Relaxed surfaces of GaTe (R3m)

Miller indices refer to the conventional cell with roughly a = 4.0 Å, c = 24.9 Å. A slab's termination, or an adsorbate's site, needn't be the most stable one. Unless it was free, the lattice is the bulk crystal's, which may come from another functional.

A (0001) slab (4 Ga and 4 Te atoms), relaxed in r2SCAN+rVV10 with the first 4 atoms held:
8
Lattice="4.0709 0 0 -2.0355 3.5255 0 0 0 27.6596" pbc="T T F"
Ga 0 2.35 10.812
Te 0 0 12.07
Te 0 2.35 15.589
Ga 2.035 1.175 16.845
Te 0 0 7.13
Ga 0 2.35 8.386
Ga 2.035 1.175 19.271
Te 0 2.35 20.527

A (11-20) slab (14 Ga and 14 Te atoms), relaxed in r2SCAN+rVV10:
28
Lattice="7.0511 0 0 2.3504 8.4593 0 0 0 26.4728" pbc="T T F"
Te 4.629 3.759 6.987
Te 7.021 7.154 6.983
Ga 6.644 0.034 7.754
Ga 6.637 2.48 7.769
Ga 3.611 2.439 9.042
Ga 5.979 8.453 9.039
Te 1.306 3.81 9.2
Te 3.65 7.127 9.175
Ga 0.097 0.005 11.197
Ga 7.147 2.448 11.202
Te 4.77 3.656 11.174
Te 7.122 7.256 11.179
Ga 3.614 0.02 13.236
Ga 3.612 2.44 13.236
Te 1.256 3.709 13.236
Te 3.611 7.209 13.236
Ga 0.097 0.005 15.275
Ga 7.147 2.448 15.27
Te 4.77 3.656 15.299
Te 7.122 7.256 15.294
Te 1.306 3.81 17.272
Te 3.65 7.127 17.298
Ga 3.611 2.439 17.43
Ga 5.979 8.453 17.434
Ga 6.644 0.034 18.719
Ga 6.637 2.48 18.704
Te 4.629 3.759 19.486
Te 7.021 7.154 19.49

A (0 1 -1 11) slab (14 Ga and 14 Te atoms), relaxed in r2SCAN+rVV10 with the first 10 atoms held:
28
Lattice="4.0709 0 0 2.0355 15.4488 0 0 0 28.0463" pbc="T T F"
Ga 4.071 13.208 12.685
Ga 4.071 2.038 12.785
Te 4.071 10.554 12.921
Te 2.035 3.71 13.194
Ga 2.035 10.258 14.616
Ga 4.071 14.537 14.715
Te 2.035 7.604 14.852
Te 4.071 0.76 15.125
Ga 4.071 7.308 16.546
Ga 2.035 11.587 16.646
Te 4.071 4.386 7.306
Te 2.035 8.251 7.537
Ga 4.071 6.894 8.315
Ga 2.035 3.688 8.852
Te 2.035 1.024 9.028
Ga 4.071 0.738 10.724
Ga 2.035 5.001 10.881
Te 4.071 6.688 11.019
Te 2.035 13.515 10.999
Te 4.071 4.618 16.584
Te 4.071 13.25 17.08
Ga 2.035 4.161 18.198
Ga 4.071 8.632 18.587
Te 2.035 1.703 19.045
Te 2.035 10.287 19.009
Ga 2.035 5.698 20.107
Ga 4.071 3.068 20.456
Te 4.071 7.229 20.91

A (1 0 -1 10) slab (14 Ga and 14 Te atoms), relaxed in r2SCAN+rVV10 with the first 10 atoms held:
28
Lattice="4.0709 0 0 0 14.4798 0 0 0 28.5679" pbc="T T F"
Ga 0 8.768 12.867
Ga 2.035 13.047 12.957
Te 2.035 7.081 13.199
Te 2.035 1.21 13.309
Ga 2.035 11.63 14.926
Ga 0 1.429 15.017
Te 0 9.942 15.259
Te 0 4.071 15.369
Ga 0 0.011 16.986
Ga 2.035 4.29 17.076
Te 2.035 2.815 7.322
Te 0 6.684 7.287
Ga 0 4.131 8.17
Ga 2.035 7.3 8.866
Te 2.035 9.954 9.164
Ga 2.035 5.891 10.831
Te 0 4.197 10.88
Ga 0 10.165 10.87
Te 0 12.823 11.259
Te 2.035 6.972 17.235
Te 2.035 12.809 17.346
Ga 0 7.352 18.87
Ga 2.035 2.875 19.057
Te 0 1.203 19.406
Te 0 9.774 19.814
Ga 0 5.749 20.724
Ga 2.035 8.351 21.173
Te 2.035 4.175 21.439
